Relaxed structures from a DFT study of an adlayer of CH on Al/Rh-terminated RhAl(110)

They can include metastable forms and reference structures, such as a clean host or a free molecule. Learned potentials proposed many of the starting structures, and made any amorphous part.

A slab (Al32CHRh32), relaxed in rev-vdW-DF2 with the first 32 atoms held:
66
Lattice="10.3569 0 0 -3.4523 9.7646 0 0 0 22.5" pbc="T T F"
Rh 0.863 1.221 6
Al 3.452 1.221 6
Rh 6.042 1.221 6
Al 8.631 1.221 6
Al 0 3.662 6
Rh 2.589 3.662 6
Al 5.178 3.662 6
Rh 7.768 3.662 6
Rh -0.863 6.103 6
Al 1.726 6.103 6
Rh 4.315 6.103 6
Al 6.905 6.103 6
Al -1.726 8.544 6
Rh 0.863 8.544 6
Al 3.452 8.544 6
Rh 6.042 8.544 6
Al 0 0 8.114
Rh 2.589 0 8.114
Al 5.178 0 8.114
Rh 7.768 0 8.114
Rh -0.863 2.441 8.114
Al 1.726 2.441 8.114
Rh 4.315 2.441 8.114
Al 6.905 2.441 8.114
Al -1.726 4.882 8.114
Rh 0.863 4.882 8.114
Al 3.452 4.882 8.114
Rh 6.042 4.882 8.114
Rh -2.589 7.324 8.114
Al 0 7.324 8.114
Rh 2.589 7.324 8.114
Al 5.179 7.324 8.114
Rh 0.835 1.24 10.21
Al 3.441 1.216 10.236
Rh 6.038 1.217 10.196
Rh 2.589 3.662 10.182
Rh 7.768 3.662 10.155
Rh -0.86 6.107 10.196
Al 1.737 6.107 10.236
Rh 4.343 6.083 10.21
Rh 0.863 8.544 10.189
Al 3.452 8.533 10.236
Rh 6.042 8.544 10.182
Al -1.726 8.556 10.236
Al 8.62 1.227 10.263
Al -0.01 3.67 10.263
Al 5.188 3.653 10.262
Al 6.916 6.097 10.262
Rh 2.567 0.016 12.246
Rh 4.261 2.424 12.243
Rh 0.917 4.9 12.243
Rh 2.611 7.308 12.246
Rh -2.591 7.381 12.243
Rh 4.317 9.708 12.243
Rh 9.424 2.49 12.282
Rh 6.11 4.834 12.281
Al 10.338 0.044 12.432
Al 1.678 2.444 12.432
Al 3.499 4.879 12.433
Al 5.197 7.28 12.433
Al 0.03 7.366 12.446
Al 1.696 9.723 12.447
Al 6.765 2.245 12.475
Al -1.588 5.079 12.475
C 7.765 3.663 13.383
H 7.764 3.665 14.483

A slab (Al32CHRh32), relaxed in rev-vdW-DF2 with the first 32 atoms held:
66
Lattice="10.3569 0 0 -3.4523 9.7646 0 0 0 22.5" pbc="T T F"
Rh 0.863 1.221 6
Al 3.452 1.221 6
Rh 6.042 1.221 6
Al 8.631 1.221 6
Al 0 3.662 6
Rh 2.589 3.662 6
Al 5.178 3.662 6
Rh 7.768 3.662 6
Rh -0.863 6.103 6
Al 1.726 6.103 6
Rh 4.315 6.103 6
Al 6.905 6.103 6
Al -1.726 8.544 6
Rh 0.863 8.544 6
Al 3.452 8.544 6
Rh 6.042 8.544 6
Al 0 0 8.114
Rh 2.589 0 8.114
Al 5.178 0 8.114
Rh 7.768 0 8.114
Rh -0.863 2.441 8.114
Al 1.726 2.441 8.114
Rh 4.315 2.441 8.114
Al 6.905 2.441 8.114
Al -1.726 4.882 8.114
Rh 0.863 4.882 8.114
Al 3.452 4.882 8.114
Rh 6.042 4.882 8.114
Rh -2.589 7.324 8.114
Al 0 7.324 8.114
Rh 2.589 7.324 8.114
Al 5.179 7.324 8.114
Rh 0.883 1.2 10.205
Al 3.453 1.22 10.239
Rh 6.022 1.241 10.204
Al 8.631 1.222 10.243
Rh 2.614 3.65 10.206
Al -0.001 3.663 10.246
Al 5.192 3.682 10.223
Rh 7.763 3.667 10.186
Rh -0.869 6.106 10.186
Al 1.727 6.103 10.242
Rh 4.322 6.101 10.187
Al -1.739 8.526 10.223
Al 3.453 8.544 10.246
Rh 6.047 8.54 10.185
Rh 0.837 8.555 10.205
Al 6.904 6.103 10.259
Rh 7.787 -0.001 12.245
Rh 9.473 2.442 12.245
Rh 0.855 4.902 12.246
Rh 2.595 7.306 12.245
Rh 6.014 4.845 12.256
Rh -2.561 7.363 12.255
Rh 2.64 0.075 12.364
Rh 4.265 2.369 12.365
Al 8.627 4.886 12.42
Al 5.182 7.321 12.42
Al 0.008 0.02 12.477
Al 6.893 2.421 12.478
Al 1.633 2.506 12.454
Al 3.435 4.867 12.478
Al 0.016 7.341 12.478
Al 1.817 9.701 12.451
C 3.436 1.234 13.723
H 3.43 1.238 14.825

A slab (Al32C4H4Rh32), relaxed in rev-vdW-DF2 with the first 32 atoms held:
72
Lattice="10.3569 0 0 -3.4523 9.7646 0 0 0 22.5" pbc="T T F"
Rh 0.863 1.221 6
Al 3.452 1.221 6
Rh 6.042 1.221 6
Al 8.631 1.221 6
Al 0 3.662 6
Rh 2.589 3.662 6
Al 5.178 3.662 6
Rh 7.768 3.662 6
Rh -0.863 6.103 6
Al 1.726 6.103 6
Rh 4.315 6.103 6
Al 6.905 6.103 6
Al -1.726 8.544 6
Rh 0.863 8.544 6
Al 3.452 8.544 6
Rh 6.042 8.544 6
Al 0 0 8.114
Rh 2.589 0 8.114
Al 5.178 0 8.114
Rh 7.768 0 8.114
Rh -0.863 2.441 8.114
Al 1.726 2.441 8.114
Rh 4.315 2.441 8.114
Al 6.905 2.441 8.114
Al -1.726 4.882 8.114
Rh 0.863 4.882 8.114
Al 3.452 4.882 8.114
Rh 6.042 4.882 8.114
Rh -2.589 7.324 8.114
Al 0 7.324 8.114
Rh 2.589 7.324 8.114
Al 5.179 7.324 8.114
Rh 2.589 3.662 10.148
Rh 7.768 3.662 10.148
Rh 0.863 8.544 10.148
Rh 6.042 8.544 10.148
Rh 0.863 1.221 10.233
Rh 6.041 1.221 10.234
Rh -0.863 6.103 10.234
Rh 4.315 6.103 10.233
Al 3.452 1.221 10.252
Al 8.631 1.221 10.252
Al 0 3.662 10.252
Al 5.178 3.662 10.252
Al 1.726 6.103 10.252
Al 6.905 6.103 10.252
Al -1.726 8.544 10.252
Al 3.452 8.544 10.252
Rh 4.241 2.494 12.258
Rh 9.42 2.494 12.258
Rh 0.938 4.83 12.258
Rh 6.116 4.83 12.257
Rh 2.515 7.376 12.258
Rh 7.693 7.377 12.258
Rh -0.789 9.712 12.258
Rh 4.39 9.712 12.258
Al 0.109 0.154 12.441
Al 5.287 0.153 12.442
Al 1.618 2.288 12.441
Al 6.796 2.288 12.442
Al -1.618 5.036 12.442
Al 3.561 5.036 12.441
Al -0.108 7.17 12.442
Al 5.07 7.17 12.441
C 2.589 3.662 13.396
C 7.769 3.661 13.396
C 0.863 8.544 13.396
C 6.042 8.544 13.396
H 2.589 3.662 14.494
H 7.768 3.66 14.493
H 0.863 8.544 14.494
H 6.043 8.543 14.493

A slab (Al32C4H4Rh32), relaxed in rev-vdW-DF2 with the first 32 atoms held:
72
Lattice="10.3569 0 0 -3.4523 9.7646 0 0 0 22.5" pbc="T T F"
Rh 0.863 1.221 6
Al 3.452 1.221 6
Rh 6.042 1.221 6
Al 8.631 1.221 6
Al 0 3.662 6
Rh 2.589 3.662 6
Al 5.178 3.662 6
Rh 7.768 3.662 6
Rh -0.863 6.103 6
Al 1.726 6.103 6
Rh 4.315 6.103 6
Al 6.905 6.103 6
Al -1.726 8.544 6
Rh 0.863 8.544 6
Al 3.452 8.544 6
Rh 6.042 8.544 6
Al 0 0 8.114
Rh 2.589 0 8.114
Al 5.178 0 8.114
Rh 7.768 0 8.114
Rh -0.863 2.441 8.114
Al 1.726 2.441 8.114
Rh 4.315 2.441 8.114
Al 6.905 2.441 8.114
Al -1.726 4.882 8.114
Rh 0.863 4.882 8.114
Al 3.452 4.882 8.114
Rh 6.042 4.882 8.114
Rh -2.589 7.324 8.114
Al 0 7.324 8.114
Rh 2.589 7.324 8.114
Al 5.179 7.324 8.114
Rh 2.591 3.661 10.142
Al 3.438 1.231 10.232
Rh 6.002 1.248 10.206
Al 8.618 1.226 10.244
Rh 7.765 3.664 10.151
Rh -0.839 6.072 10.222
Rh 4.325 6.107 10.223
Al 6.91 6.098 10.212
Al -1.713 8.53 10.24
Al 3.452 8.549 10.216
Rh 6.059 8.542 10.212
Rh 0.87 8.553 10.162
Rh 0.859 1.185 10.277
Al 0.002 3.633 10.257
Al 5.18 3.683 10.261
Al 1.746 6.104 10.259
Rh 4.201 2.505 12.246
Rh 4.279 9.75 12.205
Rh 9.405 2.468 12.277
Rh 0.991 4.783 12.255
Rh 6.15 4.915 12.259
Rh -2.493 7.331 12.295
Rh 2.596 7.384 12.26
Rh -0.765 9.618 12.312
Al 5.229 0.161 12.45
Al 6.764 2.332 12.417
Al 5.204 7.35 12.397
Al 1.571 2.205 12.47
Al -1.554 5.005 12.477
Al 3.632 5.095 12.491
Al 0.03 7.113 12.455
Al 10.179 0.056 12.582
C 2.597 3.642 13.332
C 7.742 3.675 13.41
C 0.968 8.481 13.463
C -2.219 8.926 13.605
H 2.596 3.636 14.433
H 7.739 3.671 14.507
H 0.956 8.489 14.561
H -1.929 8.721 14.644

A slab (Al32C6H6Rh32), relaxed in rev-vdW-DF2 with the first 32 atoms held:
76
Lattice="10.3569 0 0 -3.4523 9.7646 0 0 0 22.5" pbc="T T F"
Rh 0.863 1.221 6
Al 3.452 1.221 6
Rh 6.042 1.221 6
Al 8.631 1.221 6
Al 0 3.662 6
Rh 2.589 3.662 6
Al 5.178 3.662 6
Rh 7.768 3.662 6
Rh -0.863 6.103 6
Al 1.726 6.103 6
Rh 4.315 6.103 6
Al 6.905 6.103 6
Al -1.726 8.544 6
Rh 0.863 8.544 6
Al 3.452 8.544 6
Rh 6.042 8.544 6
Al 0 0 8.114
Rh 2.589 0 8.114
Al 5.178 0 8.114
Rh 7.768 0 8.114
Rh -0.863 2.441 8.114
Al 1.726 2.441 8.114
Rh 4.315 2.441 8.114
Al 6.905 2.441 8.114
Al -1.726 4.882 8.114
Rh 0.863 4.882 8.114
Al 3.452 4.882 8.114
Rh 6.042 4.882 8.114
Rh -2.589 7.324 8.114
Al 0 7.324 8.114
Rh 2.589 7.324 8.114
Al 5.179 7.324 8.114
Rh 7.763 3.653 10.134
Rh 0.838 1.237 10.21
Al 3.426 1.224 10.231
Al 8.617 1.237 10.212
Rh 2.611 3.667 10.17
Al 5.198 3.651 10.214
Al 1.721 6.088 10.205
Rh 4.345 6.079 10.21
Al -1.724 8.542 10.201
Rh 0.874 8.547 10.237
Al 3.478 8.528 10.218
Rh 6.037 8.57 10.164
Rh 6.016 1.179 10.285
Al -0.006 3.689 10.274
Rh -0.863 6.107 10.265
Al 6.928 6.108 10.269
Rh 9.36 2.493 12.232
Rh 6.144 4.755 12.228
Rh -2.629 7.481 12.232
Rh 2.543 0.089 12.287
Rh 4.164 2.466 12.314
Rh 1.018 4.869 12.26
Rh 2.724 7.314 12.264
Rh 4.386 9.645 12.329
Al 0.027 0.173 12.449
Al 6.748 2.231 12.432
Al 5.238 7.121 12.45
Al 0.168 7.329 12.433
Al 1.504 2.36 12.486
Al 3.645 4.998 12.489
Al 1.708 9.717 12.47
Al -1.513 5.163 12.69
C 7.781 3.635 13.306
C 2.558 3.688 13.429
C 6.066 8.54 13.482
C 3.894 0.936 13.616
C 3.043 8.817 13.627
C -1.231 6.884 13.69
H 7.732 3.59 14.406
H 2.562 3.716 14.528
H 6.08 8.546 14.58
H 3.622 1.098 14.667
H 3.289 8.639 14.681
H -1.379 7.069 14.761

A slab (Al32C6H6Rh32), relaxed in rev-vdW-DF2 with the first 32 atoms held:
76
Lattice="10.3569 0 0 -3.4523 9.7646 0 0 0 22.5" pbc="T T F"
Rh 0.863 1.221 6
Al 3.452 1.221 6
Rh 6.042 1.221 6
Al 8.631 1.221 6
Al 0 3.662 6
Rh 2.589 3.662 6
Al 5.178 3.662 6
Rh 7.768 3.662 6
Rh -0.863 6.103 6
Al 1.726 6.103 6
Rh 4.315 6.103 6
Al 6.905 6.103 6
Al -1.726 8.544 6
Rh 0.863 8.544 6
Al 3.452 8.544 6
Rh 6.042 8.544 6
Al 0 0 8.114
Rh 2.589 0 8.114
Al 5.178 0 8.114
Rh 7.768 0 8.114
Rh -0.863 2.441 8.114
Al 1.726 2.441 8.114
Rh 4.315 2.441 8.114
Al 6.905 2.441 8.114
Al -1.726 4.882 8.114
Rh 0.863 4.882 8.114
Al 3.452 4.882 8.114
Rh 6.042 4.882 8.114
Rh -2.589 7.324 8.114
Al 0 7.324 8.114
Rh 2.589 7.324 8.114
Al 5.179 7.324 8.114
Rh 0.864 1.177 10.219
Rh 6.014 1.231 10.194
Al 8.611 1.26 10.22
Al 0.032 3.642 10.178
Rh 2.611 3.645 10.174
Al 5.165 3.671 10.249
Rh 7.75 3.723 10.241
Rh -0.862 6.06 10.219
Rh 4.288 6.113 10.194
Al 6.885 6.143 10.22
Al -1.694 8.524 10.178
Rh 0.885 8.527 10.174
Al 3.439 8.554 10.249
Rh 6.024 8.605 10.241
Al 3.447 1.194 10.277
Al 1.721 6.076 10.277
Rh 4.293 2.484 12.247
Rh 0.862 4.681 12.245
Rh 2.567 7.367 12.247
Rh -0.864 9.563 12.245
Rh 7.687 0.252 12.313
Rh 9.41 2.474 12.264
Rh 5.961 5.134 12.313
Rh 7.684 7.357 12.264
Al 1.687 2.126 12.382
Al 6.899 2.8 12.448
Al -0.039 7.008 12.382
Al 5.173 7.682 12.447
Al 5.15 0.048 12.524
Al 3.424 4.93 12.524
Al -1.638 4.824 12.606
Al -3.364 9.707 12.606
C 2.422 3.534 13.436
C 0.696 8.416 13.436
C 6.069 1.448 13.506
C 4.343 6.33 13.506
C 9.087 0.973 13.615
C 7.361 5.855 13.615
H 2.383 3.542 14.534
H 0.657 8.424 14.534
H 8.785 1.22 14.642
H 6.087 1.431 14.604
H 7.059 6.102 14.642
H 4.36 6.314 14.604

A slab (Al32C6H6Rh32), relaxed in rev-vdW-DF2 with the first 32 atoms held:
76
Lattice="10.3569 0 0 -3.4523 9.7646 0 0 0 22.5" pbc="T T F"
Rh 0.863 1.221 6
Al 3.452 1.221 6
Rh 6.042 1.221 6
Al 8.631 1.221 6
Al 0 3.662 6
Rh 2.589 3.662 6
Al 5.178 3.662 6
Rh 7.768 3.662 6
Rh -0.863 6.103 6
Al 1.726 6.103 6
Rh 4.315 6.103 6
Al 6.905 6.103 6
Al -1.726 8.544 6
Rh 0.863 8.544 6
Al 3.452 8.544 6
Rh 6.042 8.544 6
Al 0 0 8.114
Rh 2.589 0 8.114
Al 5.178 0 8.114
Rh 7.768 0 8.114
Rh -0.863 2.441 8.114
Al 1.726 2.441 8.114
Rh 4.315 2.441 8.114
Al 6.905 2.441 8.114
Al -1.726 4.882 8.114
Rh 0.863 4.882 8.114
Al 3.452 4.882 8.114
Rh 6.042 4.882 8.114
Rh -2.589 7.324 8.114
Al 0 7.324 8.114
Rh 2.589 7.324 8.114
Al 5.179 7.324 8.114
Rh -0.871 6.098 10.149
Al 3.434 1.226 10.197
Rh 6.049 1.197 10.181
Al 8.636 1.235 10.199
Al 5.167 3.648 10.217
Rh 2.552 3.666 10.229
Rh 7.744 3.668 10.174
Al 1.72 6.091 10.211
Rh 4.334 6.072 10.181
Al 3.498 8.518 10.218
Al -1.677 8.571 10.22
Rh 0.847 1.226 10.269
Al -0.031 3.666 10.283
Al 6.912 6.085 10.283
Rh 0.918 8.539 10.257
Rh 6.109 8.54 10.256
Rh 4.299 2.293 12.228
Rh 9.328 2.407 12.275
Rh 5.998 4.785 12.254
Rh 0.849 5.005 12.258
Rh 2.851 7.206 12.309
Rh -2.292 7.392 12.278
Rh 4.377 9.615 12.273
Al 6.749 2.232 12.371
Rh -0.689 9.76 12.387
Al 1.45 2.579 12.495
Al 3.379 4.665 12.46
Al 8.585 4.887 12.461
Al 5.532 7.349 12.505
Al 0.363 7.535 12.541
Al 5.239 0.006 12.556
Al 10.271 0.109 12.591
C 4.427 6.019 13.436
C -0.691 6.2 13.413
C 7.644 3.517 13.461
C 2.818 1.714 13.57
C 3.09 8.742 13.63
C -2.161 8.961 13.623
H 4.391 6.004 14.536
H -0.73 6.139 14.511
H 7.653 3.501 14.558
H 2.997 1.677 14.653
H 3.418 8.514 14.652
H -1.943 8.803 14.687

A slab (Al32C6H6Rh32), relaxed in rev-vdW-DF2 with the first 32 atoms held:
76
Lattice="10.3569 0 0 -3.4523 9.7646 0 0 0 22.5" pbc="T T F"
Rh 0.863 1.221 6
Al 3.452 1.221 6
Rh 6.042 1.221 6
Al 8.631 1.221 6
Al 0 3.662 6
Rh 2.589 3.662 6
Al 5.178 3.662 6
Rh 7.768 3.662 6
Rh -0.863 6.103 6
Al 1.726 6.103 6
Rh 4.315 6.103 6
Al 6.905 6.103 6
Al -1.726 8.544 6
Rh 0.863 8.544 6
Al 3.452 8.544 6
Rh 6.042 8.544 6
Al 0 0 8.114
Rh 2.589 0 8.114
Al 5.178 0 8.114
Rh 7.768 0 8.114
Rh -0.863 2.441 8.114
Al 1.726 2.441 8.114
Rh 4.315 2.441 8.114
Al 6.905 2.441 8.114
Al -1.726 4.882 8.114
Rh 0.863 4.882 8.114
Al 3.452 4.882 8.114
Rh 6.042 4.882 8.114
Rh -2.589 7.324 8.114
Al 0 7.324 8.114
Rh 2.589 7.324 8.114
Al 5.179 7.324 8.114
Rh 0.807 1.243 10.166
Al 3.365 1.243 10.249
Rh 5.961 1.248 10.202
Rh 7.801 3.62 10.161
Rh 2.556 3.704 10.161
Al 5.179 3.662 10.203
Rh -0.807 6.081 10.166
Rh 4.396 6.075 10.202
Al 6.992 6.081 10.249
Al -1.726 8.544 10.227
Al 3.452 8.544 10.217
Al 8.577 1.168 10.257
Al 0 3.662 10.32
Al 1.78 6.156 10.256
Rh 0.839 8.55 10.254
Rh 6.066 8.539 10.254
Rh 4.151 2.626 12.237
Rh 6.206 4.698 12.237
Rh 2.339 0.05 12.26
Rh 9.339 2.301 12.27
Rh 1.018 5.023 12.27
Rh -2.339 7.274 12.26
Rh 2.903 7.34 12.317
Rh 4 9.746 12.319
Al 4.821 0.336 12.399
Al 1.532 2.494 12.437
Al -1.531 4.831 12.437
Al 5.535 6.988 12.397
Al 6.66 2.261 12.454
Al 3.697 5.061 12.453
Al 0.441 7.724 12.701
Al 6.463 9.364 12.702
C 0.666 0.999 13.386
C 7.763 3.53 13.411
C 2.594 3.795 13.412
C -0.666 6.326 13.387
C 4.755 8.309 13.554
C 2.151 8.779 13.553
H 0.816 1.149 14.467
H 7.733 3.508 14.509
H 2.624 3.818 14.51
H -0.816 6.176 14.468
H 4.525 8.326 14.626
H 2.38 8.756 14.625

A slab (Al32C8H8Rh32), relaxed in rev-vdW-DF2 with the first 32 atoms held:
80
Lattice="10.3569 0 0 -3.4523 9.7646 0 0 0 22.5" pbc="T T F"
Rh 0.863 1.221 6
Al 3.452 1.221 6
Rh 6.042 1.221 6
Al 8.631 1.221 6
Al 0 3.662 6
Rh 2.589 3.662 6
Al 5.178 3.662 6
Rh 7.768 3.662 6
Rh -0.863 6.103 6
Al 1.726 6.103 6
Rh 4.315 6.103 6
Al 6.905 6.103 6
Al -1.726 8.544 6
Rh 0.863 8.544 6
Al 3.452 8.544 6
Rh 6.042 8.544 6
Al 0 0 8.114
Rh 2.589 0 8.114
Al 5.178 0 8.114
Rh 7.768 0 8.114
Rh -0.863 2.441 8.114
Al 1.726 2.441 8.114
Rh 4.315 2.441 8.114
Al 6.905 2.441 8.114
Al -1.726 4.882 8.114
Rh 0.863 4.882 8.114
Al 3.452 4.882 8.114
Rh 6.042 4.882 8.114
Rh -2.589 7.324 8.114
Al 0 7.324 8.114
Rh 2.589 7.324 8.114
Al 5.179 7.324 8.114
Al 8.613 1.216 10.217
Al 3.415 1.258 10.217
Rh 5.978 1.288 10.241
Al -0.036 3.621 10.174
Rh 2.554 3.698 10.235
Al 5.158 3.747 10.206
Rh 7.742 3.666 10.234
Al 1.689 6.141 10.217
Al 6.887 6.098 10.217
Rh 4.252 6.17 10.241
Al -1.763 8.504 10.175
Rh 6.015 8.549 10.235
Rh 0.827 8.581 10.236
Al 3.431 8.63 10.205
Rh 0.868 1.217 10.266
Rh -0.858 6.1 10.266
Rh 0.665 4.596 12.335
Rh -1.061 9.478 12.336
Al 5.003 0.221 12.444
Rh 7.547 0.241 12.4
Rh 9.296 2.448 12.369
Rh 4.282 2.846 12.361
Al 8.593 4.828 12.433
Al 3.277 5.103 12.444
Rh 5.821 5.124 12.4
Rh 7.569 7.331 12.369
Rh 2.556 7.728 12.361
Al 6.867 9.71 12.433
Al 6.85 2.568 12.521
Al 5.123 7.45 12.521
Al 1.899 2.176 12.639
Al 0.172 7.058 12.638
C 3.533 1.163 13.446
C 1.807 6.045 13.445
C 9.082 0.849 13.638
C 0.461 3.102 13.641
C 7.357 5.731 13.638
C -1.265 7.984 13.641
C 5.584 3.533 13.703
C 3.856 8.416 13.703
H 3.576 1.121 14.544
H 1.849 6.003 14.544
H 9.034 0.91 14.731
H 0.324 3.171 14.729
H 7.308 5.791 14.731
H -1.403 8.052 14.729
H 5.508 3.599 14.795
H 3.782 8.48 14.796

A slab (Al32C8H8Rh32), relaxed in rev-vdW-DF2 with the first 32 atoms held:
80
Lattice="10.3569 0 0 -3.4523 9.7646 0 0 0 22.5" pbc="T T F"
Rh 0.863 1.221 6
Al 3.452 1.221 6
Rh 6.042 1.221 6
Al 8.631 1.221 6
Al 0 3.662 6
Rh 2.589 3.662 6
Al 5.178 3.662 6
Rh 7.768 3.662 6
Rh -0.863 6.103 6
Al 1.726 6.103 6
Rh 4.315 6.103 6
Al 6.905 6.103 6
Al -1.726 8.544 6
Rh 0.863 8.544 6
Al 3.452 8.544 6
Rh 6.042 8.544 6
Al 0 0 8.114
Rh 2.589 0 8.114
Al 5.178 0 8.114
Rh 7.768 0 8.114
Rh -0.863 2.441 8.114
Al 1.726 2.441 8.114
Rh 4.315 2.441 8.114
Al 6.905 2.441 8.114
Al -1.726 4.882 8.114
Rh 0.863 4.882 8.114
Al 3.452 4.882 8.114
Rh 6.042 4.882 8.114
Rh -2.589 7.324 8.114
Al 0 7.324 8.114
Rh 2.589 7.324 8.114
Al 5.179 7.324 8.114
Rh 2.601 3.679 10.147
Rh 4.303 6.086 10.147
Rh 0.861 1.218 10.228
Al 3.422 1.218 10.213
Al 8.6 1.242 10.2
Al 0.008 3.632 10.213
Al 5.163 3.673 10.211
Al 1.743 6.091 10.211
Al 6.896 6.132 10.213
Al -1.696 8.523 10.2
Al 3.483 8.547 10.213
Rh 6.043 8.547 10.228
Rh 6.005 1.238 10.277
Rh 7.739 3.691 10.276
Rh -0.833 6.074 10.276
Rh 0.9 8.526 10.276
Rh 4.089 2.438 12.282
Rh 0.934 4.666 12.282
Rh 5.97 5.098 12.282
Rh 2.816 7.328 12.281
Al 0 0 12.386
Rh 7.853 0.021 12.383
Rh 9.503 2.353 12.382
Al -1.725 4.882 12.398
Al 3.452 4.883 12.369
Rh -2.598 7.412 12.381
Rh -0.949 9.744 12.382
Al 1.727 9.764 12.4
Al 6.606 2.652 12.482
Al 0.297 7.114 12.48
Al 1.463 2.068 13.01
Al 5.441 7.696 13.008
C 2.515 3.558 13.497
C 4.389 6.207 13.496
C 3.895 0.89 13.618
C 7.917 1.727 13.576
C -0.458 3.968 13.618
C 7.364 5.795 13.617
C -1.013 8.039 13.575
C 3.013 8.873 13.619
H 2.706 3.829 14.547
H 4.198 5.938 14.546
H 3.8 0.999 14.704
H 8.059 1.626 14.658
H -0.325 3.915 14.706
H 7.23 5.848 14.704
H -1.155 8.139 14.659
H 3.107 8.764 14.706

A slab (Al32C8H8Rh32), relaxed in rev-vdW-DF2 with the first 32 atoms held:
80
Lattice="10.3569 0 0 -3.4523 9.7646 0 0 0 22.5" pbc="T T F"
Rh 0.863 1.221 6
Al 3.452 1.221 6
Rh 6.042 1.221 6
Al 8.631 1.221 6
Al 0 3.662 6
Rh 2.589 3.662 6
Al 5.178 3.662 6
Rh 7.768 3.662 6
Rh -0.863 6.103 6
Al 1.726 6.103 6
Rh 4.315 6.103 6
Al 6.905 6.103 6
Al -1.726 8.544 6
Rh 0.863 8.544 6
Al 3.452 8.544 6
Rh 6.042 8.544 6
Al 0 0 8.114
Rh 2.589 0 8.114
Al 5.178 0 8.114
Rh 7.768 0 8.114
Rh -0.863 2.441 8.114
Al 1.726 2.441 8.114
Rh 4.315 2.441 8.114
Al 6.905 2.441 8.114
Al -1.726 4.882 8.114
Rh 0.863 4.882 8.114
Al 3.452 4.882 8.114
Rh 6.042 4.882 8.114
Rh -2.589 7.324 8.114
Al 0 7.324 8.114
Rh 2.589 7.324 8.114
Al 5.179 7.324 8.114
Rh 0.884 1.236 10.235
Al 8.632 1.22 10.167
Al 3.423 1.251 10.234
Rh 6.006 1.281 10.246
Al -0.012 3.627 10.169
Rh 7.766 3.648 10.242
Rh 2.571 3.694 10.231
Al 5.164 3.752 10.209
Al 1.708 6.134 10.223
Al 6.906 6.089 10.235
Rh 4.263 6.163 10.248
Al -1.765 8.487 10.202
Rh 5.985 8.539 10.212
Al 3.409 8.605 10.2
Rh -0.836 6.075 10.273
Rh 0.826 8.561 10.257
Rh 0.718 4.532 12.343
Al 6.825 9.736 12.331
Al 4.972 0.21 12.407
Rh 7.722 0.202 12.38
Rh 9.447 2.333 12.372
Al 6.817 2.598 12.381
Rh 4.299 2.843 12.367
Al -1.693 4.802 12.418
Al 3.298 5.11 12.448
Rh 5.843 5.111 12.422
Rh 7.549 7.328 12.375
Rh 2.626 7.784 12.412
Rh -1.114 9.451 12.363
Al 0.221 7.043 12.613
Al 5.137 7.459 12.565
Al 1.875 2.147 12.668
C 3.509 1.146 13.439
C 1.838 6.057 13.423
C 7.443 5.665 13.623
C -1.234 7.899 13.628
C 8.021 1.759 13.704
C 0.448 3.13 13.712
C 5.56 3.546 13.705
C 3.893 8.492 13.762
H 3.604 1.089 14.534
H 1.836 6.028 14.522
H 7.349 5.751 14.712
H -1.378 7.941 14.716
H 8.125 1.683 14.793
H 0.285 3.249 14.793
H 5.606 3.522 14.802
H 3.767 8.624 14.844

A slab (Al32C8H8Rh32), relaxed in rev-vdW-DF2 with the first 32 atoms held:
80
Lattice="10.3569 0 0 -3.4523 9.7646 0 0 0 22.5" pbc="T T F"
Rh 0.863 1.221 6
Al 3.452 1.221 6
Rh 6.042 1.221 6
Al 8.631 1.221 6
Al 0 3.662 6
Rh 2.589 3.662 6
Al 5.178 3.662 6
Rh 7.768 3.662 6
Rh -0.863 6.103 6
Al 1.726 6.103 6
Rh 4.315 6.103 6
Al 6.905 6.103 6
Al -1.726 8.544 6
Rh 0.863 8.544 6
Al 3.452 8.544 6
Rh 6.042 8.544 6
Al 0 0 8.114
Rh 2.589 0 8.114
Al 5.178 0 8.114
Rh 7.768 0 8.114
Rh -0.863 2.441 8.114
Al 1.726 2.441 8.114
Rh 4.315 2.441 8.114
Al 6.905 2.441 8.114
Al -1.726 4.882 8.114
Rh 0.863 4.882 8.114
Al 3.452 4.882 8.114
Rh 6.042 4.882 8.114
Rh -2.589 7.324 8.114
Al 0 7.324 8.114
Rh 2.589 7.324 8.114
Al 5.179 7.324 8.114
Rh 0.857 1.172 10.249
Rh 6.022 1.23 10.193
Al 8.591 1.248 10.192
Al 0.039 3.635 10.192
Rh 2.609 3.653 10.193
Rh 7.773 3.711 10.249
Rh -0.869 6.055 10.248
Rh 4.296 6.112 10.193
Al 6.864 6.131 10.192
Al -1.686 8.517 10.192
Rh 0.883 8.535 10.193
Rh 6.048 8.593 10.25
Al 3.464 1.209 10.254
Al 5.167 3.673 10.254
Al 1.737 6.091 10.254
Al 3.442 8.556 10.254
Rh 7.728 0.257 12.317
Rh 4.315 2.44 12.254
Rh 0.902 4.626 12.318
Rh 6.003 5.139 12.317
Rh 2.589 7.323 12.254
Rh -0.824 9.508 12.318
Al 1.75 2.114 12.403
Rh -0.863 2.442 12.355
Al 6.882 2.771 12.405
Al 0.024 6.996 12.403
Rh -2.589 7.324 12.354
Al 5.154 7.653 12.405
Al 0.002 0 12.463
Al 5.179 0 12.541
Al -1.725 4.882 12.462
Al 3.452 4.882 12.541
C 6.115 1.41 13.499
C 2.517 3.473 13.501
C 4.389 6.291 13.5
C 0.79 8.355 13.501
C 9.106 0.927 13.678
C -0.475 3.955 13.679
C 7.38 5.81 13.678
C -2.2 8.837 13.679
H 6.148 1.416 14.597
H 2.483 3.465 14.599
H 4.422 6.295 14.598
H 0.756 8.349 14.599
H 8.893 1.073 14.744
H -0.263 3.811 14.745
H 7.168 5.954 14.744
H -1.987 8.692 14.745
